Relaxed point defects in LiTaO3 (R3c)

Each is one defect in a periodic cell, named by the atoms that it adds and removes. Nearby atoms may have rearranged, and its site needn't be the most stable one. Unless it was free, the lattice is the bulk crystal's, which may come from another functional.

Re in place of one Ta atom (Li16O48ReTa15, charge +2), loosely relaxed in r2SCAN:
80
Lattice="-5.1368 -8.8972 0 -10.2736 0 0 -5.1368 -2.9657 -9.2009" pbc="T T T"
Li -12.82 -7.371 -9.146
Li -7.754 -7.416 -9.144
Li -10.243 -3.008 -9.147
Ta -17.953 -10.383 -8.493
Ta -12.843 -10.352 -8.493
Ta -15.423 -5.94 -8.491
Ta -10.273 -5.929 -8.489
O -9.357 -10.655 -7.468
O -14.474 -10.606 -7.518
O -17.351 -8.856 -7.515
O -12.182 -8.865 -7.497
O -14.408 -7.234 -7.509
O -9.258 -7.238 -7.52
O -11.919 -6.164 -7.529
O -6.777 -6.127 -7.499
O -14.809 -4.368 -7.468
O -9.648 -4.393 -7.526
O -11.863 -2.807 -7.489
O -6.655 -2.782 -7.459
Li -10.249 -8.847 -6.898
Li -12.804 -4.494 -6.892
Li -7.761 -4.459 -6.897
Li -15.409 -8.899 -6.831
Ta -12.85 -7.419 -6.18
Ta -7.701 -7.416 -6.181
Ta -10.279 -2.955 -6.18
Re -5.139 -2.96 -6.225
O -10.88 -10.446 -5.275
O -6.06 -4.208 -5.285
O -13.886 -3.154 -5.266
O -16.049 -10.329 -5.221
O -13.85 -8.739 -5.224
O -8.742 -8.742 -5.239
O -11.197 -7.653 -5.207
O -16.336 -7.628 -5.216
O -13.471 -5.86 -5.231
O -8.319 -5.864 -5.214
O -11.311 -4.277 -5.218
O -8.615 -3.198 -5.227
Li -10.275 -5.928 -4.644
Li -7.679 -10.33 -4.533
Li -15.381 -5.978 -4.536
Li -7.765 -1.488 -4.53
Ta -15.409 -8.894 -3.873
Ta -10.235 -8.824 -3.843
Ta -12.8 -4.504 -3.842
Ta -7.779 -4.45 -3.838
O -11.906 -9.128 -2.956
O -4.221 -4.657 -2.952
O -7.054 -2.918 -2.952
O -6.788 -9.115 -2.926
O -14.768 -7.359 -2.923
O -9.602 -7.349 -2.879
O -11.844 -5.799 -2.874
O -6.701 -5.754 -2.944
O -9.382 -4.642 -2.884
O -12.214 -2.92 -2.949
O -9.265 -1.321 -2.919
O -4.136 -1.322 -2.944
Li -12.876 -7.461 -2.283
Li -7.652 -7.428 -2.278
Li -5.136 -2.967 -2.272
Li -10.292 -2.914 -2.278
Ta -5.141 -5.916 -1.583
Ta -7.697 -1.488 -1.583
Ta -2.581 -1.489 -1.584
Ta -10.277 -5.926 -1.518
O -8.328 -8.854 -0.601
O -13.474 -8.845 -0.628
O -11.259 -7.273 -0.582
O -6.148 -7.251 -0.625
O -13.785 -6.154 -0.592
O -8.628 -6.115 -0.575
O -10.941 -4.408 -0.582
O -5.784 -4.396 -0.63
O -8.715 -2.79 -0.604
O -3.577 -2.814 -0.633
O -11.202 -1.698 -0.616
O -6.055 -1.69 -0.625
Li -15.407 -8.899 -0.077

Re in place of one Ta atom (Li16O48ReTa15, atomic moments summing to 1.9 μB), loosely relaxed in r2SCAN:
80
Lattice="-5.1368 -8.8972 0 -10.2736 0 0 -5.1368 -2.9657 -9.2009" pbc="T T T"
Li -20.53 -11.855 -9.199
Li -12.837 -7.394 -9.167
Li -7.707 -7.42 -9.165
Li -10.277 -2.96 -9.168
Ta -17.965 -10.371 -8.487
Ta -12.839 -10.368 -8.49
Ta -15.422 -5.936 -8.487
Ta -10.268 -5.927 -8.478
O -14.482 -10.598 -7.52
O -9.318 -10.572 -7.507
O -12.196 -8.852 -7.514
O -17.32 -8.835 -7.523
O -9.277 -7.254 -7.515
O -14.414 -7.248 -7.512
O -11.924 -6.143 -7.525
O -6.799 -6.136 -7.522
O -14.81 -4.399 -7.48
O -9.622 -4.406 -7.513
O -11.833 -2.807 -7.525
O -6.685 -2.785 -7.485
Li -15.409 -8.903 -6.86
Li -10.266 -8.906 -6.872
Li -12.842 -4.45 -6.883
Li -7.696 -4.45 -6.85
Ta -12.846 -7.415 -6.183
Ta -7.704 -7.419 -6.183
Ta -10.281 -2.962 -6.179
Re -5.129 -2.942 -6.234
O -10.918 -10.373 -5.205
O -16.057 -10.327 -5.224
O -13.848 -8.744 -5.222
O -8.712 -8.739 -5.223
O -16.333 -7.617 -5.213
O -11.202 -7.634 -5.216
O -13.486 -5.885 -5.222
O -8.347 -5.887 -5.216
O -11.301 -4.287 -5.229
O -6.143 -4.27 -5.157
O -13.811 -3.178 -5.215
O -8.645 -3.177 -5.206
Li -10.262 -5.935 -4.574
Li -5.126 -5.916 -4.576
Li -7.718 -1.509 -4.563
Li -2.571 -1.475 -4.574
Ta -15.408 -8.892 -3.877
Ta -10.274 -8.902 -3.89
Ta -12.845 -4.453 -3.881
Ta -7.665 -4.45 -3.899
O -11.928 -9.109 -2.926
O -6.791 -9.111 -2.928
O -14.76 -7.371 -2.913
O -9.63 -7.379 -2.916
O -11.848 -5.771 -2.91
O -6.709 -5.788 -2.899
O -9.353 -4.665 -2.919
O -4.217 -4.667 -2.916
O -12.2 -2.917 -2.929
O -7.079 -2.916 -2.894
O -9.283 -1.32 -2.906
O -4.139 -1.329 -2.921
Li -12.838 -7.424 -2.257
Li -7.705 -7.428 -2.298
Li -10.262 -2.976 -2.296
Li -5.145 -2.977 -2.282
Ta -10.259 -5.916 -1.597
Ta -5.145 -5.93 -1.576
Ta -7.703 -1.481 -1.578
Ta -2.57 -1.484 -1.584
O -8.345 -8.854 -0.612
O -13.484 -8.839 -0.621
O -6.131 -7.267 -0.612
O -11.266 -7.248 -0.627
O -13.768 -6.137 -0.608
O -8.624 -6.136 -0.601
O -10.92 -4.397 -0.612
O -5.783 -4.4 -0.62
O -8.713 -2.787 -0.591
O -3.571 -2.812 -0.624
O -11.202 -1.68 -0.607
O -6.058 -1.685 -0.612

Re in place of one Ta atom (Li16O48ReTa15, charge -2, atomic moments summing to 2 μB), loosely relaxed in r2SCAN:
80
Lattice="-5.1368 -8.8972 0 -10.2736 0 0 -5.1368 -2.9657 -9.2009" pbc="T T T"
Li -15.424 -11.84 -9.176
Li -17.959 -7.426 -9.164
Li -12.852 -7.412 -9.182
Li -5.123 -2.974 -9.115
Ta -17.972 -10.396 -8.513
Ta -12.849 -10.366 -8.489
Ta -15.396 -5.955 -8.505
Ta -10.273 -5.925 -8.477
O -14.505 -10.583 -7.528
O -9.303 -10.585 -7.528
O -17.334 -8.843 -7.504
O -12.182 -8.842 -7.523
O -14.401 -7.291 -7.522
O -9.293 -7.264 -7.518
O -11.927 -6.128 -7.525
O -6.81 -6.132 -7.521
O -14.824 -4.481 -7.471
O -9.61 -4.408 -7.518
O -11.825 -2.824 -7.528
O -6.738 -2.764 -7.51
Li -15.424 -8.907 -6.883
Li -12.882 -4.435 -6.853
Li -10.264 -8.961 -6.833
Li -7.65 -4.445 -6.843
Re -5.128 -2.958 -6.272
Ta -12.848 -7.418 -6.185
Ta -7.686 -7.414 -6.213
Ta -10.284 -2.965 -6.185
O -16.065 -10.329 -5.223
O -10.91 -10.286 -5.172
O -13.838 -8.756 -5.22
O -8.693 -8.708 -5.201
O -16.316 -7.61 -5.217
O -11.205 -7.597 -5.214
O -13.49 -5.903 -5.218
O -8.367 -5.889 -5.22
O -11.263 -4.305 -5.223
O -13.732 -3.197 -5.18
O -8.651 -3.162 -5.214
O -6.171 -4.238 -5.118
Li -7.739 -10.372 -4.584
Li -5.135 -5.893 -4.58
Li -7.685 -1.52 -4.572
Li -10.267 -5.94 -4.529
Ta -15.409 -8.889 -3.88
Ta -10.292 -8.944 -3.934
Ta -7.659 -4.477 -3.934
Ta -12.863 -4.401 -3.914
O -11.938 -9.085 -2.901
O -6.782 -9.095 -2.918
O -14.749 -7.376 -2.913
O -9.634 -7.367 -2.912
O -11.852 -5.766 -2.928
O -6.701 -5.805 -2.901
O -4.214 -4.67 -2.907
O -9.361 -4.635 -2.914
O -12.176 -2.91 -2.909
O -7.099 -2.925 -2.869
O -9.293 -1.32 -2.91
O -4.123 -1.323 -2.903
Li -12.818 -7.401 -2.255
Li -7.739 -7.416 -2.271
Li -10.26 -2.987 -2.255
Li -5.151 -2.97 -2.303
Ta -10.262 -5.925 -1.647
Ta -5.147 -5.934 -1.583
Ta -7.684 -1.48 -1.611
Ta -2.572 -1.484 -1.582
O -13.497 -8.845 -0.619
O -8.353 -8.85 -0.615
O -6.128 -7.271 -0.618
O -11.264 -7.238 -0.618
O -13.767 -6.13 -0.615
O -8.615 -6.129 -0.626
O -10.936 -4.408 -0.621
O -5.786 -4.404 -0.618
O -8.707 -2.774 -0.58
O -3.567 -2.816 -0.619
O -11.202 -1.679 -0.618
O -6.044 -1.689 -0.614

Re in place of one Ta atom (Li16O48ReTa15, charge -1, atomic moments summing to 2.9 μB), loosely relaxed in r2SCAN:
80
Lattice="-5.1368 -8.8972 0 -10.2736 0 0 -5.1368 -2.9657 -9.2009" pbc="T T T"
Li -15.417 -11.847 -9.172
Li -17.967 -7.423 -9.173
Li -12.848 -7.417 -9.173
Li -5.139 -2.966 -9.16
Ta -17.969 -10.377 -8.488
Ta -12.85 -10.369 -8.485
Ta -15.407 -5.942 -8.488
Ta -10.271 -5.928 -8.478
O -14.508 -10.587 -7.528
O -9.314 -10.574 -7.513
O -17.323 -8.838 -7.52
O -12.192 -8.842 -7.525
O -14.409 -7.27 -7.515
O -9.283 -7.259 -7.512
O -11.925 -6.135 -7.524
O -6.797 -6.138 -7.525
O -14.78 -4.447 -7.502
O -9.618 -4.407 -7.518
O -11.835 -2.813 -7.524
O -6.739 -2.776 -7.508
Li -15.413 -8.904 -6.871
Li -10.276 -8.926 -6.852
Li -7.684 -4.445 -6.859
Li -12.856 -4.436 -6.849
Re -5.137 -2.962 -6.255
Ta -12.846 -7.416 -6.182
Ta -7.702 -7.416 -6.187
Ta -10.277 -2.962 -6.18
O -16.061 -10.33 -5.22
O -10.912 -10.304 -5.173
O -13.845 -8.749 -5.221
O -8.696 -8.728 -5.213
O -16.328 -7.616 -5.214
O -11.2 -7.613 -5.216
O -13.485 -5.9 -5.214
O -8.355 -5.887 -5.219
O -11.267 -4.299 -5.225
O -6.158 -4.287 -5.161
O -13.74 -3.189 -5.174
O -8.641 -3.167 -5.212
Li -5.121 -5.909 -4.578
Li -7.694 -1.507 -4.58
Li -2.586 -1.482 -4.572
Li -10.269 -5.937 -4.546
Ta -15.407 -8.892 -3.877
Ta -10.295 -8.936 -3.911
Ta -7.658 -4.451 -3.911
Ta -12.862 -4.403 -3.907
O -11.938 -9.095 -2.906
O -6.784 -9.1 -2.919
O -14.757 -7.376 -2.91
O -9.633 -7.37 -2.927
O -11.845 -5.76 -2.92
O -6.708 -5.79 -2.901
O -9.346 -4.651 -2.924
O -4.215 -4.673 -2.907
O -12.179 -2.909 -2.907
O -7.075 -2.914 -2.895
O -9.285 -1.323 -2.906
O -4.132 -1.316 -2.896
Li -12.827 -7.398 -2.263
Li -7.728 -7.42 -2.283
Li -10.261 -2.986 -2.28
Li -5.138 -2.972 -2.298
Ta -10.274 -5.929 -1.628
Ta -5.145 -5.931 -1.579
Ta -7.702 -1.479 -1.585
Ta -2.569 -1.484 -1.579
O -8.351 -8.853 -0.614
O -13.495 -8.848 -0.613
O -11.277 -7.253 -0.629
O -6.134 -7.266 -0.618
O -13.771 -6.137 -0.605
O -8.631 -6.136 -0.622
O -10.919 -4.405 -0.62
O -5.785 -4.401 -0.618
O -8.707 -2.799 -0.604
O -3.57 -2.814 -0.618
O -11.197 -1.681 -0.611
O -6.059 -1.686 -0.611

Re in place of one Ta atom (Li16O48ReTa15, charge +1, atomic moments summing to 1 μB), loosely relaxed in r2SCAN:
80
Lattice="-5.1368 -8.8972 0 -10.2736 0 0 -5.1368 -2.9657 -9.2009" pbc="T T T"
Li -12.831 -7.374 -9.154
Li -10.258 -2.984 -9.155
Li -7.722 -7.416 -9.146
Ta -17.969 -10.373 -8.486
Ta -12.837 -10.346 -8.493
Ta -15.421 -5.939 -8.483
Ta -10.268 -5.928 -8.479
O -14.469 -10.603 -7.517
O -9.354 -10.597 -7.49
O -12.186 -8.854 -7.502
O -17.338 -8.843 -7.516
O -14.408 -7.252 -7.514
O -9.273 -7.248 -7.511
O -11.923 -6.151 -7.529
O -6.798 -6.133 -7.522
O -14.812 -4.403 -7.471
O -9.639 -4.398 -7.513
O -11.857 -2.798 -7.499
O -6.644 -2.772 -7.455
Li -10.259 -8.881 -6.862
Li -12.825 -4.485 -6.9
Li -7.713 -4.462 -6.864
Li -15.413 -8.897 -6.843
Ta -12.851 -7.41 -6.179
Ta -7.698 -7.413 -6.18
Ta -10.282 -2.954 -6.178
Re -5.135 -2.945 -6.224
O -13.897 -3.149 -5.252
O -10.911 -10.365 -5.215
O -16.055 -10.322 -5.223
O -13.846 -8.735 -5.219
O -8.717 -8.727 -5.218
O -16.33 -7.617 -5.216
O -11.203 -7.622 -5.207
O -13.484 -5.855 -5.235
O -8.33 -5.866 -5.218
O -11.32 -4.273 -5.223
O -6.131 -4.22 -5.224
O -8.643 -3.18 -5.208
Li -10.257 -5.932 -4.623
Li -5.132 -5.934 -4.565
Li -7.686 -10.324 -4.527
Li -7.717 -1.496 -4.544
Ta -15.403 -8.889 -3.873
Ta -10.273 -8.882 -3.879
Ta -7.721 -4.439 -3.868
Ta -12.814 -4.495 -3.849
O -12.216 -2.918 -2.95
O -11.927 -9.11 -2.929
O -6.786 -9.112 -2.924
O -14.763 -7.358 -2.919
O -9.63 -7.369 -2.898
O -11.857 -5.79 -2.883
O -6.703 -5.765 -2.926
O -9.367 -4.658 -2.906
O -4.226 -4.652 -2.946
O -7.073 -2.915 -2.905
O -9.277 -1.316 -2.906
O -4.135 -1.319 -2.927
Li -12.863 -7.452 -2.255
Li -7.683 -7.429 -2.3
Li -5.144 -2.964 -2.276
Li -10.278 -2.947 -2.28
Ta -10.261 -5.934 -1.559
Ta -5.141 -5.919 -1.58
Ta -7.699 -1.481 -1.574
Ta -2.577 -1.485 -1.58
O -8.328 -8.856 -0.595
O -13.483 -8.836 -0.619
O -11.265 -7.257 -0.595
O -6.134 -7.258 -0.614
O -13.774 -6.137 -0.605
O -8.615 -6.131 -0.589
O -10.922 -4.411 -0.603
O -5.784 -4.397 -0.624
O -8.715 -2.785 -0.593
O -3.575 -2.813 -0.627
O -11.2 -1.696 -0.618
O -6.056 -1.685 -0.614
Li -15.393 -8.903 -0.04
